Relaxed point defects in TiLiScO4 (P4122)

Each is one defect in a periodic cell, named by the atoms that it adds and removes. Nearby atoms may have rearranged, and its site needn't be the most stable one. Unless it was free, the lattice is the bulk crystal's, which may come from another functional.

One O vacancy (Li16O63Sc16Ti16), relaxed in r2SCAN:
111
Lattice="6.0146 6.0146 -8.4936 6.0146 -6.0146 -8.4936 -6.0146 -6.0146 -8.4936" pbc="T T T"
Li 4.725 -6.023 -23.342
O 6.066 -4.496 -23.309
O 4.473 -5.967 -21.189
Ti 4.461 -4.479 -20.163
O 2.965 -7.575 -19.128
O 2.951 -4.467 -19.064
O 5.95 -4.489 -19.142
Sc 7.368 -3.017 -19.098
O 8.977 -1.557 -19.137
O 2.952 -1.548 -19.132
O 5.955 -1.535 -19.073
Ti 4.465 -1.538 -18.045
Li -0.01 -10.759 -16.969
O 1.55 -9.061 -17.004
O 4.46 -6.063 -17.007
Sc 2.995 -4.644 -16.985
O 1.538 -3.052 -17.002
O 7.555 -3.05 -17.01
O 4.48 -0.052 -17.014
O 10.496 -0.069 -17.003
O 1.52 -6.069 -16.936
Li 6.002 -4.773 -16.942
O 4.449 -3.042 -16.945
O 1.523 -0.052 -16.931
O 7.542 -0.071 -16.947
Ti 1.555 -7.555 -15.911
Ti 1.528 -1.542 -15.907
Ti 7.551 -1.548 -15.911
O 0.069 -7.555 -14.886
Li -1.29 -6.033 -14.852
O 3.047 -4.471 -14.888
Sc 4.638 -2.986 -14.86
O 0.04 -1.538 -14.884
O 6.06 -1.524 -14.885
Li 4.729 0.01 -14.852
Sc -1.362 -9.028 -14.847
O 3.091 -7.542 -14.824
Li 4.555 -5.905 -14.799
O 0.038 -4.494 -14.818
O 6.027 -4.493 -14.807
Sc -1.383 -3.017 -14.848
O 9.057 -1.553 -14.814
O 3.039 -1.544 -14.815
Ti 1.528 -4.481 -13.798
Ti 7.526 -4.487 -13.793
Ti 1.54 1.534 -13.793
Ti 7.551 1.554 -13.795
O -1.559 -8.986 -12.759
O 1.523 -5.968 -12.773
O -1.565 -2.969 -12.763
O 4.457 -2.958 -12.767
O 1.522 0.048 -12.765
O 7.537 0.06 -12.772
O 1.56 -8.986 -12.697
Sc 2.998 -7.392 -12.731
Li -0.021 -7.286 -12.716
O -1.555 -5.964 -12.696
O 4.473 -5.96 -12.701
O 1.545 -2.971 -12.712
O 7.552 -2.977 -12.694
Sc 3.003 -1.36 -12.721
Sc 9.009 -1.368 -12.725
Li -0.011 -1.275 -12.734
Li 6.004 -1.272 -12.73
O 4.476 0.064 -12.694
O 7.55 3.044 -12.678
Ti -1.568 -4.479 -11.671
Ti 4.47 -4.466 -11.672
Ti 4.472 1.559 -11.677
O -0.071 -4.501 -10.661
Li 1.266 -6.029 -10.605
O -3.072 -4.475 -10.565
O 2.965 -4.478 -10.586
O 5.953 -4.491 -10.64
Sc 1.351 -3.032 -10.631
Sc 7.365 -3.006 -10.601
O 2.949 -1.561 -10.642
O -0.06 -1.541 -10.574
O 5.938 -1.537 -10.559
Li 1.253 -0.013 -10.586
Li 7.264 -0.001 -10.6
O 5.949 1.533 -10.641
O 2.97 1.559 -10.578
Sc 7.379 3.004 -10.595
O 5.958 4.486 -10.554
Ti -1.538 -1.541 -9.535
Ti 4.446 -1.547 -9.526
Ti 4.461 4.462 -9.534
O 1.522 -3.135 -8.565
Sc -3.012 -4.65 -8.477
Li 0.011 -4.729 -8.494
Sc 3.004 -4.665 -8.493
O 4.476 -0.051 -8.51
O 1.489 -0.033 -8.463
Li 5.997 1.273 -8.472
Sc 2.984 1.353 -8.482
O -1.559 -3.055 -8.444
O 4.463 -3.068 -8.444
O 4.452 2.957 -8.442
Ti 1.666 -1.588 -7.54
O 3.041 -4.465 -6.399
O -2.957 -4.448 -6.388
Sc -1.344 -3.004 -6.379
O 3.022 1.548 -6.391
O 0.042 -4.477 -6.323
O 3.073 -1.562 -6.306
O -1.515 -2.933 -4.288
Sc 2.977 -1.372 -4.252
O 1.49 0.038 -4.272
Li -0.058 -1.24 -4.036
Li 1.304 0.003 -2.078
